Relaxed crystal structures

LiVF6 (C2/m), relaxed in r2SCAN:
{"group": "C2/m", "cell": {"a": 8.969, "b": 5.35, "c": 5.158, "beta": 125.16}, "sites": [["Li", "2a", 0, 0, 0], ["V", "2d", 0, 0.5, 0.5], ["F", "4i", 0.2664, 0, 0.1719], ["F", "8j", 0.0469, 0.2649, 0.3123]]}

FeZrF6 (C2/m), relaxed in r2SCAN:
{"group": "C2/m", "cell": {"a": 9.707, "b": 5.787, "c": 5.651, "beta": 125.53}, "sites": [["Fe", "2a", 0, 0, 0], ["Zr", "2d", 0, 0.5, 0.5], ["F", "4i", 0.2484, 0, 0.1744], ["F", "8j", 0.037, 0.2547, 0.2912]]}

GaTaF6 (P-1), relaxed in r2SCAN:
{"group": "P-1", "cell": {"a": 4.8, "b": 5.1, "c": 5.451, "alpha": 90.4, "beta": 115.94, "gamma": 116.07}, "sites": [["Ga", "1a", 0, 0, 0], ["Ta", "1g", 0, 0.5, 0.5], ["F", "2i", 0.1306, 0.7538, 0.2364], ["F", "2i", 0.1478, 0.8887, 0.7675], ["F", "2i", 0.4591, 0.3339, 0.2218]]}

GaTaF6 (R3), no spin, relaxed in r2SCAN:
{"group": "R3", "cell": {"a": 5.129, "c": 19.178}, "sites": [["Ga", "3a", 0, 0, 0.012], ["Ta", "3a", 0, 0, 0.488], ["F", "9b", 0.3106, -0.0468, 0.0913], ["F", "9b", -0.329, 0.0304, -0.1254]]}

ScInF6 (Imma), relaxed in r2SCAN:
{"group": "Imma", "cell": {"a": 7.731, "b": 7.828, "c": 11.01}, "sites": [["In", "4a", 0, 0, 0], ["Sc", "4c", 0.25, 0.25, 0.25], ["F", "4e", 0, 0.25, -0.0636], ["F", "4e", 0, 0.25, 0.303], ["F", "16j", 0.1868, 0.0707, 0.1259]]}

ScF3 (Fd-3m), no spin, relaxed in r2SCAN:
{"group": "Fd-3m", "origin": 2, "cell": {"a": 10.877}, "sites": [["Sc", "16c", 0, 0, 0], ["F", "48f", 0.307, 0.125, 0.125]]}

InTiF6 (Imma), relaxed in r2SCAN:
{"group": "Imma", "cell": {"a": 7.544, "b": 7.836, "c": 10.715}, "sites": [["In", "4a", 0, 0, 0], ["Ti", "4c", 0.25, 0.25, 0.25], ["F", "4e", 0, 0.25, -0.0643], ["F", "4e", 0, 0.25, 0.3076], ["F", "16j", 0.1931, 0.0698, 0.1287]]}

ScGaF6 (Imma), no spin, relaxed in r2SCAN:
{"group": "Imma", "cell": {"a": 7.595, "b": 7.215, "c": 10.478}, "sites": [["Ga", "4a", 0, 0, 0], ["Sc", "4c", 0.25, 0.25, 0.25], ["F", "4e", 0, 0.25, -0.0558], ["F", "4e", 0, 0.25, 0.3147], ["F", "16j", 0.1752, 0.0567, 0.1216]]}

ScGaF6 (R-3), no spin, relaxed in r2SCAN:
{"group": "R-3", "cell": {"a": 5.217, "c": 13.56}, "sites": [["Sc", "3a", 0, 0, 0], ["Ga", "3b", 0, 0, 0.5], ["F", "18f", 0.2715, -0.0742, 0.0861]]}

CrZrF6 (I4/mmm), relaxed in r2SCAN:
{"group": "I4/mmm", "cell": {"a": 5.688, "c": 8.598}, "sites": [["Zr", "2a", 0, 0, 0], ["Cr", "2b", 0, 0, 0.5], ["F", "4e", 0, 0, 0.2309], ["F", "8h", 0.2523, 0.2523, 0]]}
